Relaxed surfaces of GeSBrCl (Pna21)

Miller indices refer to the conventional cell with roughly a = 6.1 Å, b = 12.7 Å, c = 6.5 Å. A slab's termination, or an adsorbate's site, needn't be the most stable one. Unless it was free, the lattice is the bulk crystal's, which may come from another functional.

A (011) slab (8 Br, 8 Cl, 8 Ge and 8 S atoms), relaxed in r2SCAN with the first 10 atoms held:
32
Lattice="6.1455 0 0 0 14.265 0 0 0 24.0777" pbc="T T F"
Cl 1.213 4.728 10.447
Cl 1.86 11.86 10.447
Cl 4.286 2.853 11.393
Cl 4.932 9.986 11.393
Br 1.191 0.712 12.685
Br 1.882 7.844 12.685
S 5.096 6.224 13.663
S 4.123 13.357 13.663
Ge 1.037 6.528 14.355
Ge 2.036 13.661 14.355
Br 1.855 4.962 6.943
Br 1.218 12.095 6.943
S 5.091 3.33 7.935
S 4.128 10.463 7.935
Ge 1.032 3.637 8.623
Ge 2.041 10.77 8.623
S 2.019 1.661 8.767
S 1.053 8.793 8.767
Ge 4.105 2.029 9.435
Ge 5.113 9.161 9.435
Br 4.272 7.035 9.486
Br 4.946 14.168 9.486
S 2.025 4.55 14.492
S 1.048 11.683 14.492
Br 4.964 2.804 15.224
Ge 4.108 4.924 15.165
Br 4.255 9.936 15.224
Ge 5.111 12.056 15.165
Cl 1.868 0.491 16.176
Cl 1.204 7.623 16.176
Cl 4.248 5.743 17.127
Cl 4.97 12.875 17.127

A (010) slab (4 Br, 4 Cl, 4 Ge and 4 S atoms), relaxed in r2SCAN:
16
Lattice="6.1455 0 0 0 6.4231 0 0 0 25.9187" pbc="T T F"
Br 1.193 2.292 6.944
Cl 1.874 5.314 8.715
S 4.114 2.433 8.846
Ge 2.03 3.192 8.877
S 1.043 2.438 10.71
Ge 5.102 3.195 10.677
Cl 4.931 5.317 10.833
Br 4.261 2.295 12.604
Br 1.884 5.507 13.314
Cl 1.214 2.106 15.086
S 5.103 5.65 15.208
Ge 1.043 6.407 15.242
Ge 4.115 6.403 17.042
S 2.031 5.644 17.073
Cl 4.271 2.102 17.203
Br 4.953 5.504 18.975

A (001) slab (8 Br, 8 Cl, 8 Ge and 8 S atoms), relaxed in r2SCAN with the first 10 atoms held:
32
Lattice="6.1455 0 0 0 12.7371 0 0 0 26.5561" pbc="T T F"
Ge 5.108 8.655 11.06
Ge 2.036 10.451 11.06
Cl 4.932 8.503 13.183
Cl 1.86 10.602 13.183
Br 4.955 0.359 13.373
Br 1.882 6.009 13.373
S 2.023 2.246 13.517
S 5.096 4.122 13.517
Ge 4.11 2.286 14.271
Ge 1.037 4.082 14.271
Br 4.904 0.342 6.928
Br 1.831 6.026 6.928
S 2 2.26 7.099
S 5.072 4.109 7.099
Ge 4.088 2.273 7.852
Ge 1.015 4.096 7.852
Cl 4.278 2.11 9.967
Cl 1.206 4.259 9.967
Br 4.265 6.732 10.146
Br 1.192 12.374 10.146
S 1.049 8.616 10.303
S 4.122 10.49 10.303
Cl 4.286 2.139 16.39
Cl 1.213 4.23 16.39
Br 4.297 6.734 16.583
Br 1.225 12.371 16.583
S 1.09 8.618 16.734
S 4.163 10.487 16.734
Ge 5.151 8.654 17.495
Ge 2.078 10.451 17.495
Cl 5.008 8.485 19.613
Cl 1.935 10.621 19.613

A (021) slab (12 Br, 12 Cl, 12 Ge and 12 S atoms), relaxed in r2SCAN with the first 27 atoms held:
48
Lattice="6.1455 0 0 0 18.0902 0 0 0 30.0849" pbc="T T F"
Br 1.882 8.14 11.472
Cl 4.286 2.997 11.829
S 1.05 12.358 11.985
Ge 5.108 12.921 12.487
Cl 1.86 15.8 12.599
S 5.096 6.914 12.914
Br 4.263 10.927 13.223
Ge 1.037 7.421 13.473
Br 1.191 1.376 13.734
Cl 4.932 14.322 14.09
S 2.023 5.593 14.246
Ge 4.11 6.157 14.749
Cl 1.213 9.036 14.861
S 4.123 0.149 15.175
Br 4.955 4.162 15.485
Ge 2.036 0.657 15.734
Br 1.882 12.701 15.995
Cl 4.286 7.558 16.351
S 1.05 16.919 16.507
Ge 5.108 17.483 17.01
Cl 1.86 2.271 17.122
S 5.096 11.475 17.436
Br 4.263 15.488 17.746
Ge 1.037 11.982 17.996
Br 1.191 5.937 18.256
Cl 4.932 0.793 18.612
S 2.023 10.154 18.768
Br 1.855 3.535 6.901
S 5.079 2.354 8.384
Ge 1.023 2.865 8.928
Br 1.208 14.907 9.205
S 2.005 1.05 9.732
Ge 4.099 1.603 10.225
Cl 1.192 4.514 10.27
S 4.123 13.681 10.654
Br 4.935 17.689 10.943
Ge 2.036 14.186 11.217
Ge 4.109 10.723 19.275
Cl 1.203 13.604 19.372
S 4.114 4.699 19.71
Br 4.965 8.733 20.01
Ge 2.028 5.219 20.263
Cl 4.253 12.128 20.871
S 1.038 3.389 21.023
Ge 5.103 3.955 21.548
Cl 1.864 6.837 21.641
Br 4.266 1.962 22.3
Cl 4.962 5.361 23.143
